Relaxed point defects in Ba3In2O6 (I4/mmm)

Each is one defect in a periodic cell, named by the atoms that it adds and removes. Nearby atoms may have rearranged, and its site needn't be the most stable one. Unless it was free, the lattice is the bulk crystal's, which may come from another functional.

One O vacancy (Ba27In18O53), relaxed in r2SCAN:
98
Lattice="12.6078 0 0 0 12.6078 0 -18.9118 -18.9118 10.8264" pbc="T T T"
Ba 4.188 0.011 0.007
Ba 8.42 0.011 0.007
Ba 4.188 4.191 0.007
Ba 8.42 4.191 0.007
Ba 0 8.405 0.001
Ba 4.209 8.405 0.012
Ba 8.399 8.405 0.012
O 0 -2.145 1.805
O 4.202 -2.06 1.838
O 8.406 -2.06 1.838
O -1.987 -0.009 1.796
O 1.987 -0.009 1.796
O 6.304 0.017 1.797
O -1.987 4.212 1.796
O 1.987 4.212 1.796
O 6.304 4.185 1.797
O 0 6.347 1.805
O 4.202 6.262 1.838
O 8.406 6.262 1.838
O -2.138 8.405 1.836
O 2.138 8.405 1.836
O 4.177 2.101 1.89
O 8.431 2.101 1.89
O 6.304 8.405 1.853
In -2.096 -2.112 2.214
In 2.096 -2.112 2.214
In 6.304 -2.085 2.22
In -2.053 2.101 2.159
In 2.053 2.101 2.159
In 6.304 2.101 2.223
In -2.096 6.314 2.214
In 2.096 6.314 2.214
In 6.304 6.288 2.22
Ba -4.206 -4.203 3.972
Ba 0 -4.203 3.976
Ba 4.206 -4.203 3.972
Ba 0 -0.069 4.025
Ba -4.189 0.013 3.961
Ba 4.189 0.013 3.961
Ba -4.189 4.19 3.961
Ba 4.189 4.19 3.961
Ba 0 4.272 4.025
O -6.304 -6.332 4.301
O -2.088 -6.31 4.302
O 2.088 -6.31 4.302
O -6.304 -2.073 4.301
O -2.088 -2.096 4.302
O 2.088 -2.096 4.302
O -6.304 2.101 4.304
O -1.999 2.101 4.254
O 1.999 2.101 4.254
O -8.456 -8.452 6.521
O -4.152 -8.452 6.521
O -8.384 -4.203 6.542
O -4.224 -4.203 6.542
O 0 -4.203 6.546
O -8.456 0.047 6.521
O -4.152 0.047 6.521
O 0 -8.377 6.556
O 0 -0.028 6.556
Ba -10.527 -10.507 6.845
Ba -2.081 -10.507 6.845
Ba -6.304 -10.507 6.857
Ba -10.502 -6.296 6.878
Ba -6.304 -6.301 6.86
Ba -2.106 -6.296 6.878
Ba -10.502 -2.109 6.878
Ba -6.304 -2.104 6.86
Ba -2.106 -2.109 6.878
In -12.608 -12.615 8.638
In -8.422 -12.59 8.601
In -4.186 -12.59 8.601
In -12.608 -8.398 8.638
In -8.422 -8.423 8.601
In -4.186 -8.423 8.601
In -12.608 -4.203 8.629
In -8.396 -4.203 8.632
In -4.212 -4.203 8.632
O -6.304 -12.603 8.949
O -6.304 -8.41 8.949
O -12.608 -14.719 9.038
O -8.404 -14.693 8.969
O -4.204 -14.693 8.969
O -14.702 -12.613 9.039
O -10.514 -12.613 9.039
O -12.608 -10.507 8.997
O -8.41 -10.507 9.045
O -4.198 -10.507 9.045
O -14.702 -8.4 9.039
O -10.514 -8.4 9.039
O -12.608 -6.294 9.038
O -8.404 -6.32 8.969
O -4.204 -6.32 8.969
O -14.717 -4.203 9.014
O -10.498 -4.203 9.014
O -6.304 -4.203 9.043
Ba -6.304 -14.617 10.754
Ba -6.304 -6.396 10.754
